Relaxed point defects in Nb3Ge2 (P4/mbm)

Each is one defect in a periodic cell, named by the atoms that it adds and removes. Nearby atoms may have rearranged, and its site needn't be the most stable one. Unless it was free, the lattice is the bulk crystal's, which may come from another functional.

One interstitial H atom (Ge16HNb24), relaxed in r2SCAN with the lattice free:
41
Lattice="-6.8569 -6.8528 0 -6.8612 6.8571 0 -0.0021 6.855 -7.1335" pbc="T T T"
Nb -4.577 1.153 -5.369
Nb -7.996 2.272 -5.369
Nb -12.558 4.596 -5.369
Nb -5.672 4.582 -5.369
Nb -9.171 5.677 -5.369
Nb -2.256 5.712 -5.369
H -6.15 6.609 -5.369
Nb -4.552 8.014 -5.369
Nb -8.038 9.166 -5.369
Ge -7.757 -2.507 -3.582
Nb -6.845 0.005 -3.582
Ge -9.357 0.92 -3.582
Ge -5.932 2.517 -3.585
Nb -10.279 3.431 -3.593
Nb -3.413 3.42 -3.592
Ge -7.757 4.339 -3.591
Ge -11.197 5.948 -3.58
Ge -4.299 5.934 -3.559
Nb -6.842 6.854 -3.554
Ge -9.361 7.762 -3.59
Ge -5.939 9.373 -3.591
Nb -5.689 -2.277 -1.802
Nb -9.114 -1.147 -1.795
Nb -11.424 1.162 -1.804
Nb -4.565 1.16 -1.801
Nb -8.002 2.284 -1.802
Nb -1.142 2.282 -1.803
Nb -5.691 4.578 -1.804
Nb -9.117 5.708 -1.81
Nb -6.839 -0.001 -0.051
Ge -5.93 -4.338 -0.021
Ge -7.755 -2.516 -0.014
Ge -11.194 -0.907 -0.025
Ge -4.296 -0.921 -0.046
Ge -9.359 0.907 -0.016
Ge -2.498 0.918 -0.023
Ge -5.937 2.518 -0.014
Nb -10.272 3.422 -0.013
Nb -3.42 3.429 -0.013
Ge -7.759 4.348 -0.024
Nb -6.848 6.859 -0.024

One interstitial B atom (BGe32Nb48), relaxed in r2SCAN with the lattice free:
81
Lattice="6.8475 6.8475 7.1714 6.8475 -6.8475 7.1714 27.39 0 14.3429" pbc="T T T"
Ge 4.344 0.89 3.631
Nb 7.95 -2.237 5.343
Nb 5.667 -4.557 5.36
Nb 5.742 2.237 5.404
Ge 7.736 -4.346 7.115
Ge 9.348 -0.89 7.115
Nb 13.688 0.005 7.178
Ge 11.183 0.897 7.181
Ge 7.775 2.5 7.178
Nb 10.27 3.423 7.173
Nb 9.17 -5.609 8.959
Nb 12.455 -4.524 8.959
B 10.27 -3.424 8.959
Nb 11.37 -1.239 8.959
Nb 9.129 1.136 8.959
Nb 15.937 1.134 8.959
Nb 12.532 2.276 8.959
Ge 14.59 -4.337 10.737
Ge 16.194 -0.929 10.74
Nb 13.688 0.005 10.74
Ge 11.183 0.897 10.737
Ge 18.013 0.9 10.743
Ge 14.594 2.528 10.743
Nb 10.27 3.423 10.745
Ge 12.764 4.346 10.74
Ge 12.803 -2.502 10.803
Nb 17.117 3.423 10.758
Nb 15.985 -5.669 12.531
Nb 18.25 -1.18 12.531
Nb 15.93 1.104 12.514
Nb 19.437 2.237 12.514
Nb 19.362 -4.557 12.558
Nb 14.873 -2.292 12.558
Nb 21.645 -2.237 12.575
Nb 17.117 3.423 13.997
Ge 21.441 -4.32 14.347
Ge 19.612 -2.501 14.349
Ge 23.069 -0.901 14.347
Nb 20.547 0.005 14.35
Nb 27.394 -0.006 14.35
Ge 18.039 0.89 14.287
Ge 24.888 0.929 14.349
Nb 23.965 3.423 14.345
Ge 19.651 4.345 14.287
Ge 16.204 -0.897 14.352
Ge 21.438 2.51 14.352
Nb 21.675 -2.244 16.13
Nb 18.258 -1.136 16.13
Nb 25.145 -1.134 16.13
Nb 22.817 1.161 16.13
Nb 26.252 2.283 16.13
Nb 21.677 4.564 16.13
Nb 25.112 5.686 16.13
Ge 28.317 -4.347 17.912
Ge 26.488 -2.529 17.914
Ge 23.069 -0.901 17.914
Ge 29.899 -0.897 17.908
Nb 20.547 0.005 17.911
Nb 27.394 -0.006 17.911
Ge 24.888 0.929 17.912
Nb 23.965 3.423 17.916
Ge 26.491 4.337 17.908
Ge 28.278 2.501 17.974
Nb 30.812 3.423 18.263
Nb 29.68 -5.669 19.729
Nb 28.568 -2.292 19.703
Nb 31.945 -1.18 19.729
Nb 25.151 -1.105 19.686
Nb 29.625 1.104 19.747
Ge 33.339 -2.511 21.524
Ge 29.889 -0.929 21.521
Nb 34.23 -0.006 21.521
Ge 31.708 0.9 21.518
Nb 30.812 3.423 21.502
Ge 33.336 4.319 21.518
Nb 35.475 -2.324 23.302
Nb 33.102 2.243 23.302
Nb 35.397 4.571 23.302
Ge 36.738 -0.89 25.146
Nb 34.23 -0.006 25.083
Nb 38.846 -1.105 26.918

One interstitial F atom (FGe32Nb48), relaxed in r2SCAN with the lattice free:
81
Lattice="6.8578 6.8633 7.1531 6.8627 -6.8682 7.1531 27.4409 -0.0099 14.3061" pbc="T T T"
Nb 2.156 1.006 1.776
Ge 4.344 0.851 3.617
Nb 5.72 2.255 5.368
Nb 6.873 -0.004 7.133
Ge 11.217 0.931 7.118
Ge 7.784 2.506 7.135
Nb 6.889 -6.856 7.164
Ge 7.785 -4.313 7.156
Ge 9.411 -0.905 7.151
F 10.515 -4.038 8.929
Nb 11.524 -1.023 8.929
Nb 15.979 1.143 8.929
Nb 9.174 1.189 8.929
Nb 12.557 2.288 8.929
Nb 11.397 5.69 8.929
Ge 14.66 -4.355 10.725
Ge 12.806 -2.542 10.686
Ge 16.236 -0.924 10.717
Nb 13.726 -0.008 10.723
Ge 11.217 0.931 10.739
Ge 18.06 0.894 10.708
Ge 14.627 2.525 10.713
Nb 10.299 3.425 10.72
Ge 12.809 4.354 10.707
Nb 16.028 -5.709 12.499
Nb 14.879 -2.304 12.495
Nb 21.742 -2.253 12.522
Nb 18.293 -1.187 12.495
Nb 15.965 1.141 12.494
Nb 12.57 2.294 12.508
Nb 19.441 2.25 12.49
Nb 14.88 4.615 12.488
Nb 17.144 3.465 14.039
Ge 18.064 0.846 14.241
Ge 21.49 -4.344 14.297
Nb 17.161 -3.443 14.29
Nb 24.024 -3.446 14.329
Ge 19.671 -2.514 14.304
Ge 16.234 -0.954 14.273
Ge 23.13 -0.908 14.303
Nb 20.6 -0.002 14.319
Ge 24.952 0.913 14.292
Ge 21.518 2.508 14.286
Ge 19.664 4.321 14.324
Nb 21.754 -2.276 16.082
Nb 25.209 -1.152 16.082
Nb 22.921 1.176 16.082
Nb 19.575 2.106 16.082
Nb 26.276 2.301 16.082
Nb 21.765 4.556 16.082
Nb 25.148 5.676 16.082
Nb 24.024 -3.446 17.834
Nb 20.6 -0.002 17.844
Nb 27.467 0.003 17.846
Ge 28.368 -4.367 17.875
Ge 26.553 -2.534 17.866
Ge 29.954 -0.959 17.891
Ge 23.13 -0.908 17.86
Ge 24.952 0.913 17.871
Ge 28.363 2.545 17.854
Nb 24.021 3.425 17.866
Ge 26.53 4.343 17.879
Nb 30.864 3.46 18.124
Nb 25.205 -1.152 19.647
Nb 29.748 -5.714 19.665
Nb 28.599 -2.309 19.668
Nb 32.013 -1.192 19.669
Nb 29.685 1.136 19.669
Nb 26.29 2.289 19.656
Ge 33.392 -2.525 21.438
Ge 29.956 -0.929 21.447
Nb 27.446 -0.013 21.441
Nb 30.884 -3.443 21.451
Ge 31.781 0.889 21.456
Ge 33.41 4.329 21.451
Nb 35.366 -2.155 23.235
Nb 33.158 2.252 23.235
Nb 35.478 4.536 23.235
Ge 36.852 -0.915 25.012
Nb 34.314 -0.014 25.031
Nb 38.926 -1.157 26.822

One interstitial Cu atom (CuGe32Nb48), relaxed in r2SCAN with the lattice free:
81
Lattice="6.8648 6.8648 7.1644 6.8648 -6.8648 7.1644 27.4592 0 14.3287" pbc="T T T"
Nb 2.2 1.062 1.786
Ge 4.313 0.932 3.603
Nb 7.946 -2.217 5.322
Nb 5.692 -4.555 5.36
Nb 5.78 2.216 5.414
Ge 7.795 -4.315 7.133
Ge 9.413 -0.933 7.133
Ge 11.214 0.926 7.148
Nb 6.878 -6.853 7.167
Nb 6.875 -0.015 7.167
Nb 13.713 -0.012 7.167
Ge 7.81 2.498 7.178
Nb 10.296 3.432 7.164
Cu 10.296 -3.433 8.95
Nb 11.526 -1.062 8.95
Nb 9.186 1.138 8.95
Nb 15.962 1.119 8.95
Nb 12.548 2.3 8.95
Nb 11.405 5.726 8.95
Nb 13.716 -6.85 10.734
Ge 16.227 -0.947 10.722
Nb 13.713 -0.012 10.734
Ge 18.054 0.89 10.724
Ge 14.618 2.539 10.724
Nb 10.296 3.432 10.736
Ge 12.782 4.366 10.722
Ge 14.655 -4.351 10.752
Ge 12.796 -2.55 10.767
Ge 11.214 0.926 10.752
Nb 16.038 -5.694 12.525
Nb 19.422 -4.555 12.54
Nb 14.899 -2.31 12.54
Nb 18.283 -1.171 12.525
Nb 15.944 1.083 12.487
Nb 19.51 2.216 12.487
Nb 21.676 -2.217 12.578
Nb 17.16 3.432 13.713
Ge 21.483 -4.326 14.34
Ge 19.646 -2.499 14.343
Ge 16.242 -0.927 14.312
Ge 23.132 -0.891 14.34
Nb 20.581 0.015 14.331
Ge 18.043 0.932 14.297
Ge 24.959 0.946 14.343
Ge 21.519 2.514 14.312
Nb 24.025 3.432 14.328
Ge 19.661 4.315 14.297
Nb 24.025 -3.433 14.394
Nb 21.712 -2.235 16.115
Nb 25.223 -1.12 16.115
Nb 22.894 1.18 16.115
Nb 19.531 2.202 16.115
Nb 26.319 2.323 16.115
Nb 21.732 4.541 16.115
Nb 25.157 5.684 16.115
Nb 24.025 -3.433 17.835
Ge 28.404 -4.367 17.887
Ge 26.567 -2.54 17.889
Ge 23.132 -0.891 17.889
Ge 29.972 -0.927 17.917
Nb 27.473 0.012 17.898
Ge 24.959 0.946 17.887
Ge 28.39 2.549 17.932
Nb 24.025 3.432 17.901
Ge 26.531 4.35 17.917
Nb 30.89 3.432 18.516
Nb 29.767 -5.694 19.705
Nb 28.629 -2.31 19.689
Nb 32.013 -1.171 19.705
Nb 25.241 -1.083 19.651
Nb 29.674 1.083 19.742
Ge 33.396 -2.514 21.477
Ge 29.956 -0.947 21.507
Ge 31.783 0.89 21.505
Ge 33.432 4.325 21.505
Nb 35.384 -2.202 23.279
Nb 33.203 2.234 23.279
Nb 35.502 4.564 23.279
Ge 36.872 -0.933 25.096
Nb 34.334 -0.015 25.062
Nb 38.971 -1.083 26.907

One interstitial C atom (CGe32Nb48), relaxed in r2SCAN with the lattice free:
81
Lattice="6.8452 6.8452 7.1704 6.8452 -6.8452 7.1704 27.3809 0 14.3409" pbc="T T T"
Ge 4.354 0.878 3.631
Nb 5.666 -4.562 5.358
Nb 5.725 2.249 5.397
Ge 7.722 -4.356 7.114
Ge 9.334 -0.879 7.114
Nb 13.685 0.008 7.182
Ge 11.179 0.891 7.185
Ge 7.765 2.503 7.171
Nb 10.266 3.422 7.169
Nb 9.186 -5.581 8.958
Nb 12.424 -4.503 8.958
C 10.266 -3.423 8.958
Nb 11.346 -1.265 8.958
Nb 9.116 1.146 8.958
Nb 15.938 1.139 8.958
Nb 12.532 2.274 8.958
Ge 14.58 -4.335 10.731
Ge 16.192 -0.922 10.744
Nb 13.685 0.008 10.734
Ge 11.179 0.891 10.731
Ge 18.01 0.903 10.743
Ge 14.592 2.524 10.743
Nb 10.266 3.422 10.747
Ge 12.768 4.342 10.744
Ge 12.81 -2.49 10.801
Nb 15.973 -5.668 12.529
Nb 18.25 -1.178 12.529
Nb 15.939 1.118 12.518
Nb 19.416 2.249 12.518
Nb 14.807 4.595 12.518
Nb 19.356 -4.562 12.557
Nb 14.866 -2.284 12.557
Nb 21.653 -2.25 12.568
Nb 17.111 3.422 14.082
Ge 21.438 -4.322 14.343
Ge 19.613 -2.504 14.342
Ge 23.058 -0.904 14.343
Ge 18.044 0.878 14.285
Ge 24.876 0.921 14.342
Nb 23.957 3.422 14.339
Ge 19.656 4.355 14.285
Ge 16.199 -0.891 14.355
Nb 20.543 0.003 14.352
Nb 27.383 -0.009 14.352
Ge 21.425 2.51 14.355
Nb 21.673 -2.25 16.128
Nb 18.262 -1.147 16.128
Nb 25.13 -1.14 16.128
Nb 22.808 1.157 16.128
Nb 26.233 2.272 16.128
Nb 21.68 4.573 16.128
Nb 25.105 5.688 16.128
Ge 28.301 -4.342 17.915
Nb 23.957 -3.423 17.922
Ge 26.476 -2.524 17.913
Ge 23.058 -0.904 17.913
Ge 29.889 -0.891 17.901
Nb 20.543 0.003 17.904
Nb 27.383 -0.009 17.904
Ge 24.876 0.921 17.915
Nb 23.957 3.422 17.917
Ge 26.488 4.335 17.901
Ge 28.258 2.49 17.972
Nb 30.802 3.422 18.175
Nb 29.663 -5.668 19.728
Nb 28.557 -2.284 19.699
Nb 31.941 -1.178 19.728
Nb 25.129 -1.119 19.689
Nb 29.629 1.118 19.738
Ge 33.333 -2.511 21.526
Ge 29.882 -0.922 21.512
Nb 34.216 -0.004 21.523
Ge 31.701 0.903 21.514
Nb 30.802 3.422 21.504
Ge 33.321 4.321 21.514
Nb 35.489 -2.343 23.299
Nb 33.085 2.249 23.299
Nb 35.381 4.571 23.299
Ge 36.714 -0.879 25.142
Nb 34.216 -0.004 25.075
Nb 38.82 -1.119 26.909

One interstitial N atom (Ge32NNb48), relaxed in r2SCAN with the lattice free:
81
Lattice="-6.8296 -6.8875 -7.1608 -6.8168 6.8748 -7.1608 -0.0256 -27.5247 -14.3216" pbc="T T T"
Nb -10.246 -24.125 -24.863
Nb -9.092 -28.733 -23.266
Nb -11.4 -19.524 -23.267
Ge -7.713 -30.075 -21.468
Ge -9.331 -26.652 -21.487
Nb -10.243 -24.13 -21.486
Ge -7.728 -23.215 -21.486
Ge -9.335 -19.74 -21.487
Nb -5.516 -29.992 -19.705
Nb -7.979 -25.275 -19.705
Nb -5.657 -23.025 -19.705
Nb -9.047 -21.8 -19.705
Nb -7.98 -18.373 -19.705
Nb -11.397 -12.658 -19.705
Ge -4.296 -28.467 -17.91
Nb -6.813 -27.574 -17.942
Ge -5.919 -25.05 -17.91
Ge -7.728 -23.215 -17.923
Ge -4.334 -21.585 -17.929
Nb -6.835 -20.696 -17.929
Ge -9.335 -19.74 -17.922
Ge -5.971 -18.196 -17.851
Nb -10.243 -17.233 -17.917
Ge -7.7 -16.313 -17.942
Ge -9.318 -12.889 -17.922
Nb -2.232 -28.656 -16.093
Nb -5.658 -22.99 -16.127
Nb -4.573 -19.541 -16.101
Nb -8.011 -18.356 -16.117
Nb -5.668 -16.063 -16.118
Nb -9.08 -14.971 -16.143
Nb -7.957 -11.507 -16.143
Nb -10.233 -10.362 -14.546
Ge -9.301 -12.93 -14.397
Ge -7.716 -9.409 -14.363
Nb -3.426 -24.108 -14.331
Ge -4.327 -21.593 -14.336
Nb -6.834 -20.661 -14.33
Ge -5.933 -18.141 -14.326
Ge -7.724 -16.303 -14.331
Ge -4.294 -14.712 -14.333
Nb -6.806 -13.795 -14.316
Ge -5.952 -11.276 -14.303
Ge -9.334 -5.973 -14.346
Nb -2.25 -21.808 -12.544
Nb -5.652 -16.079 -12.544
Nb -4.576 -12.66 -12.544
Nb -8.2 -11.378 -12.544
Nb -5.628 -9.21 -12.544
Nb -8.945 -7.934 -12.544
Nb -7.996 -4.594 -12.544
Nb -3.413 -17.243 -10.763
Ge -4.294 -14.712 -10.755
Nb -6.806 -13.795 -10.772
Ge -5.952 -11.276 -10.785
Ge -4.314 -7.831 -10.752
Nb -6.821 -6.898 -10.758
Ge -5.92 -4.378 -10.762
Nb -10.226 -3.464 -10.755
Ge -7.712 -2.54 -10.757
Ge -7.716 -9.409 -10.725
Ge -9.334 -5.973 -10.742
Ge -9.288 0.832 -10.691
Nb -2.22 -14.893 -8.995
Nb -4.571 -12.637 -8.982
Nb -5.645 -9.227 -8.961
Nb -4.56 -5.778 -8.987
Nb -7.998 -4.593 -8.971
Nb -5.655 -2.301 -8.97
Nb -7.945 2.255 -8.945
Nb -3.409 -10.339 -7.172
Ge -4.321 -7.823 -7.159
Ge -5.958 -4.433 -7.237
Ge -4.271 -0.942 -7.178
Ge -5.894 2.474 -7.178
Nb -6.809 6.829 -7.159
Nb -6.787 -0.049 -7.146
Nb -2.24 -8.042 -5.383
Nb -4.527 -5.721 -5.383
N -3.583 -3.824 -5.383
Nb -4.555 1.111 -5.383
